Relaxed structures: P63mc PbI2(0001) [4H polytype] on P-3m1 Pd3P2S8(0001)

7 cells of PbI2(0001) on 3 of Pd3P2S8(0001), with [5-4-10] along [1-100]; the film is strained by −1.7% and −1.7% in the plane and +1.8% along its normal. The learned potential PET-MAD placed the film on the substrate, for up to three pairs of terminations. DFT then relaxed up to 6 Å on each side of the interface, with the rest of the substrate held and the rest of the film rigid, and the same atoms of each slab alone.

The interface (56 I, 18 P, 28 Pb, 27 Pd and 72 S atoms), relaxed in r2SCAN+rVV10:
201
Lattice="0 11.8874 0 -10.2948 -5.9437 0 0 0 64.8" pbc="T T F"
S -6.867 -3.965 6.543
S -3.435 1.979 6.543
S -0.004 7.923 6.543
P -6.863 -3.958 8.44
P -3.431 1.985 8.44
P 0 7.929 8.44
S -8.452 -4.874 9.508
S -6.861 -2.127 9.508
S -8.709 1.069 9.51
S -5.021 1.07 9.508
S -1.845 1.069 9.51
S -10.293 3.817 9.508
S -3.429 3.817 9.508
S -5.277 7.013 9.51
S -1.589 7.013 9.508
Pd -8.584 -2.967 10.862
Pd -5.146 -2.968 10.866
Pd -3.435 0 10.863
Pd -8.578 2.976 10.866
Pd -5.152 2.977 10.862
Pd -1.714 2.975 10.866
Pd -6.866 5.944 10.863
Pd -0.003 5.944 10.863
Pd -1.72 8.921 10.862
S -8.71 -1.062 12.215
S -5.019 -1.063 12.219
S -1.847 -1.062 12.215
S -6.862 2.13 12.215
S 0.001 2.13 12.215
S -8.451 4.881 12.219
S -5.279 4.881 12.215
S -1.588 4.881 12.219
S -3.431 8.074 12.215
P -3.432 -1.981 13.278
P -6.863 3.962 13.278
P 0 3.962 13.278
S -6.863 -3.962 13.802
S -3.432 1.981 13.802
S 0 7.925 13.802
S -3.432 -1.981 15.184
S -6.863 3.962 15.184
S 0 3.962 15.184
P -6.863 -3.962 15.707
P -3.432 1.981 15.707
P 0 7.925 15.707
S -8.449 -4.878 16.762
S -6.863 -2.131 16.762
S -8.709 1.065 16.762
S -5.018 1.065 16.762
S -1.845 1.065 16.762
S -3.432 3.813 16.762
S -5.277 7.009 16.762
S -1.586 7.009 16.762
S 0 9.756 16.762
Pd -8.579 -2.972 18.123
Pd -5.147 -2.972 18.123
Pd -3.432 0 18.123
Pd -8.579 2.972 18.123
Pd -5.147 2.972 18.123
Pd -1.716 2.972 18.123
Pd -6.863 5.944 18.123
Pd 0 5.944 18.123
Pd -1.716 8.915 18.123
S -8.709 -1.065 19.485
S -5.018 -1.065 19.485
S -1.845 -1.066 19.485
S -6.863 2.131 19.485
S 0 2.131 19.485
S -8.449 4.878 19.485
S -5.277 4.878 19.485
S -1.586 4.878 19.485
S -3.432 8.075 19.485
P -3.432 -1.981 20.539
P -6.863 3.962 20.539
P 0 3.962 20.539
S -6.863 -3.962 21.062
S -3.432 1.981 21.062
S 0 7.925 21.062
S -3.432 -1.981 22.445
S -6.863 3.962 22.445
S 0 3.962 22.445
P -6.863 -3.962 22.968
P -3.432 1.981 22.968
P 0 7.925 22.968
S -8.452 -4.878 24.033
S -6.868 -2.129 24.027
S -8.707 1.059 24.017
S -5.017 1.053 24.012
S -1.842 1.064 24.032
S -3.422 3.817 24.017
S -5.276 7.005 24.024
S -1.593 7.012 24.025
S -0.005 9.759 24.029
Pd -8.585 -2.967 25.391
Pd -5.149 -2.972 25.382
Pd -3.434 -0.007 25.383
Pd -8.574 2.967 25.374
Pd -5.144 2.966 25.361
Pd -1.711 2.977 25.386
Pd -6.86 5.934 25.383
Pd -0.003 5.943 25.378
Pd -1.725 8.918 25.388
S -8.713 -1.059 26.744
S -5.024 -1.067 26.738
S -6.855 2.111 26.708
S -5.268 4.865 26.726
S -1.59 4.886 26.739
S -3.438 8.077 26.749
S -1.857 -1.069 26.757
S -0.002 2.147 26.764
S -8.432 4.859 26.754
P -3.45 -1.982 27.828
P -6.836 3.925 27.8
P -0.006 3.988 27.829
S -3.474 -1.984 29.721
S -6.797 3.877 29.691
S -0.013 4.025 29.722
I -5.873 -3.017 32.818
I -8.801 0.397 32.812
I -4.428 1.254 32.799
I -2.947 5.502 32.81
I -10.289 -3.925 32.892
I -1.397 9.764 32.886
I -7.396 4.693 33.011
Pb -8.323 -2.159 34.739
Pb -3.915 -1.293 34.728
Pb -2.467 2.949 34.733
Pb -0.959 7.175 34.742
Pb -6.854 2.073 34.785
Pb -5.354 6.37 34.807
Pb -9.824 5.497 34.922
I -6.359 -0.484 36.677
I -2.046 0.432 36.716
I -9.302 2.879 36.722
I -4.894 3.794 36.688
I -0.488 4.62 36.66
I -7.801 7.235 36.724
I -3.376 8.079 36.686
I -10.288 -3.848 40.026
I -5.876 -2.999 40.026
I -8.817 0.397 40.026
I -4.405 1.246 40.026
I -7.346 4.643 40.026
I -2.934 5.492 40.026
I -1.464 9.737 40.026
Pb -6.367 -0.451 41.951
Pb -1.954 0.398 41.951
Pb -9.308 2.945 41.951
Pb -4.896 3.794 41.951
Pb -0.484 4.644 41.951
Pb -7.837 7.191 41.951
Pb -3.425 8.04 41.951
I -8.326 -2.15 43.876
I -3.914 -1.301 43.876
I -6.856 2.096 43.876
I -2.444 2.945 43.876
I -9.797 5.492 43.876
I -5.385 6.341 43.876
I -0.973 7.19 43.876
I -10.287 -3.85 47.212
I -5.875 -3.001 47.212
I -8.816 0.396 47.212
I -4.404 1.245 47.212
I -7.345 4.641 47.212
I -2.933 5.49 47.212
I -1.463 9.736 47.212
Pb -8.327 -2.151 49.136
Pb -3.915 -1.302 49.136
Pb -6.856 2.095 49.136
Pb -2.444 2.944 49.136
Pb -9.798 5.491 49.136
Pb -5.386 6.34 49.136
Pb -0.974 7.19 49.136
I -6.365 -0.453 51.061
I -1.953 0.396 51.061
I -9.306 2.943 51.061
I -4.894 3.792 51.061
I -0.482 4.642 51.061
I -7.836 7.189 51.061
I -3.424 8.038 51.061
I -10.284 -3.846 54.404
I -5.872 -2.997 54.404
I -8.813 0.399 54.404
I -4.401 1.248 54.404
I -7.343 4.645 54.404
I -2.931 5.494 54.404
I -1.46 9.739 54.404
Pb -6.363 -0.451 56.324
Pb -1.951 0.398 56.324
Pb -9.305 2.945 56.324
Pb -4.892 3.794 56.324
Pb -0.48 4.643 56.324
Pb -7.834 7.191 56.324
Pb -3.422 8.04 56.324
I -8.322 -2.149 58.25
I -3.91 -1.3 58.25
I -6.851 2.097 58.25
I -2.439 2.946 58.25
I -9.793 5.493 58.25
I -5.381 6.342 58.25
I -0.969 7.191 58.25

The strained slab of P63mc PbI2(0001) [4H polytype] alone (56 I and 28 Pb atoms), relaxed in r2SCAN+rVV10:
84
Lattice="0 11.8874 0 -10.2948 -5.9437 0 0 0 40.32" pbc="T T F"
I -10.284 -3.852 7.446
I -5.872 -3.003 7.446
I -8.813 0.393 7.446
I -4.401 1.242 7.446
I -7.343 4.638 7.446
I -2.931 5.488 7.446
I -1.46 9.733 7.446
Pb -8.323 -2.153 9.374
Pb -3.91 -1.304 9.374
Pb -6.852 2.092 9.374
Pb -2.44 2.941 9.374
Pb -9.793 5.489 9.374
Pb -5.381 6.338 9.374
Pb -0.969 7.187 9.374
I -6.364 -0.455 11.298
I -1.952 0.394 11.298
I -9.305 2.942 11.298
I -4.893 3.791 11.298
I -0.481 4.64 11.298
I -7.834 7.187 11.298
I -3.422 8.036 11.298
I -10.285 -3.847 14.65
I -5.873 -2.998 14.65
I -8.815 0.398 14.65
I -4.402 1.247 14.65
I -7.344 4.644 14.65
I -2.932 5.493 14.65
I -1.461 9.738 14.65
Pb -6.364 -0.45 16.574
Pb -1.952 0.399 16.574
Pb -9.305 2.946 16.574
Pb -4.893 3.795 16.574
Pb -0.481 4.644 16.574
Pb -7.835 7.191 16.574
Pb -3.423 8.041 16.574
I -8.324 -2.149 18.499
I -3.912 -1.3 18.499
I -6.853 2.096 18.499
I -2.441 2.945 18.499
I -9.794 5.493 18.499
I -5.382 6.342 18.499
I -0.97 7.191 18.499
I -10.284 -3.849 21.835
I -5.872 -3 21.835
I -8.813 0.396 21.835
I -4.402 1.245 21.835
I -7.343 4.642 21.835
I -2.931 5.491 21.835
I -1.46 9.736 21.835
Pb -8.325 -2.15 23.759
Pb -3.912 -1.301 23.759
Pb -6.854 2.096 23.759
Pb -2.442 2.945 23.759
Pb -9.795 5.492 23.759
Pb -5.383 6.341 23.759
Pb -0.971 7.19 23.759
I -6.362 -0.452 25.685
I -1.95 0.397 25.685
I -9.304 2.944 25.685
I -4.892 3.793 25.685
I -0.48 4.642 25.685
I -7.833 7.19 25.685
I -3.421 8.039 25.685
I -10.281 -3.846 29.027
I -5.869 -2.997 29.027
I -8.811 0.4 29.027
I -4.399 1.249 29.027
I -7.34 4.645 29.027
I -2.928 5.495 29.027
I -1.457 9.74 29.027
Pb -6.361 -0.451 30.947
Pb -1.948 0.399 30.947
Pb -9.302 2.946 30.947
Pb -4.89 3.795 30.947
Pb -0.478 4.644 30.947
Pb -7.831 7.191 30.947
Pb -3.419 8.04 30.947
I -8.319 -2.148 32.874
I -3.907 -1.299 32.874
I -6.849 2.097 32.874
I -2.437 2.946 32.874
I -9.79 5.494 32.874
I -5.378 6.343 32.874
I -0.966 7.192 32.874
